Relaxed structures from a DFT study of the reaction NH2* → NH* + H* on Si-terminated tetragonal MoSi2(112) precovered with 9.7 N per nm²

They can include metastable forms and reference structures, such as a clean host or a free molecule. Learned potentials proposed many of the starting structures, and made any amorphous part.

A slab (Mo24N12Si60), relaxed in rev-vdW-DF2 with the first 48 atoms held:
96
Lattice="12.8556 0 0 -3.222 9.6417 0 0 0 22.5" pbc="T T F"
Si 3.178 3.18 6
Si 9.606 3.18 6
Si -0.039 6.394 6
Si 6.389 6.394 6
Si 3.172 9.608 6
Si 9.6 9.608 6
Si 5.609 2.397 6.673
Si 12.036 2.397 6.673
Si 2.392 5.611 6.673
Si 8.82 5.611 6.673
Si -0.825 8.825 6.673
Si 5.603 8.825 6.673
Mo 1.581 1.583 7.321
Mo 8.009 1.583 7.321
Mo 4.793 4.797 7.321
Mo 11.22 4.797 7.321
Mo 1.576 8.011 7.321
Mo 8.004 8.011 7.321
Si 3.982 0.769 7.968
Si 10.41 0.769 7.968
Si 0.765 3.983 7.968
Si 7.193 3.983 7.968
Si 3.977 7.197 7.968
Si 10.404 7.197 7.968
Si 3.196 3.199 8.641
Si 9.624 3.199 8.641
Si -0.02 6.413 8.641
Si 6.407 6.413 8.641
Si 3.191 9.627 8.641
Si 9.619 9.627 8.641
Mo 5.597 2.385 9.289
Mo 12.024 2.385 9.289
Mo 2.38 5.599 9.289
Mo 8.808 5.599 9.289
Mo -0.836 8.813 9.289
Mo 5.591 8.813 9.289
Si 1.57 1.571 9.937
Si 7.997 1.571 9.937
Si 4.781 4.785 9.937
Si 11.209 4.785 9.937
Si 1.564 7.999 9.937
Si 7.992 7.999 9.937
Si 4 0.787 10.609
Si 10.428 0.787 10.609
Si 0.784 4.001 10.609
Si 7.212 4.001 10.609
Si 3.995 7.215 10.609
Si 10.423 7.215 10.609
Mo 3.183 3.195 11.186
Mo 6.412 6.415 11.175
Mo 9.618 3.184 11.251
Mo 0.005 6.421 11.312
Mo 3.175 9.589 11.337
Mo 9.599 9.636 11.303
Si 5.504 2.417 11.922
Si 12.003 2.441 11.924
Si 5.647 8.801 11.889
Si 2.429 5.582 11.954
Si 8.787 5.579 12.008
Si -0.847 8.78 11.98
Si 1.626 1.648 12.431
Si 8.028 1.583 12.48
Si -1.562 4.884 12.5
Si 4.917 4.895 12.476
Si 8.045 8.076 12.555
Si 1.617 8.014 12.704
Mo 7.183 3.937 13.105
Mo 3.992 0.776 13.205
Mo 10.355 0.83 13.191
Mo 0.829 3.955 13.204
Mo 4.164 7.205 13.229
Mo 10.388 7.193 13.248
Si 12.7 0.164 13.921
Si 6.476 0.333 13.953
Si 9.191 2.9 14.157
Si 0.304 6.512 14.428
Si 7.345 5.941 14.466
N 0.703 8.25 14.537
Si 2.495 2.694 14.607
Si -0.918 2.941 14.628
Si 5.415 3.091 14.592
Si 3.149 5.403 14.607
N 6.068 7.067 14.594
Si 5.874 8.778 14.598
N -2.365 8.74 14.74
N 4.14 8.774 14.739
N 5.451 1.387 14.777
Si -0.751 9.178 14.833
N 11.828 1.268 14.865
N 1.472 5.395 14.924
N 3.825 3.794 15.027
N -1.241 6.388 15.059
N 8.893 6.351 15.091
N 2.804 1.14 15.158
N 10.418 3.714 15.196
Si 10.274 5.422 15.174
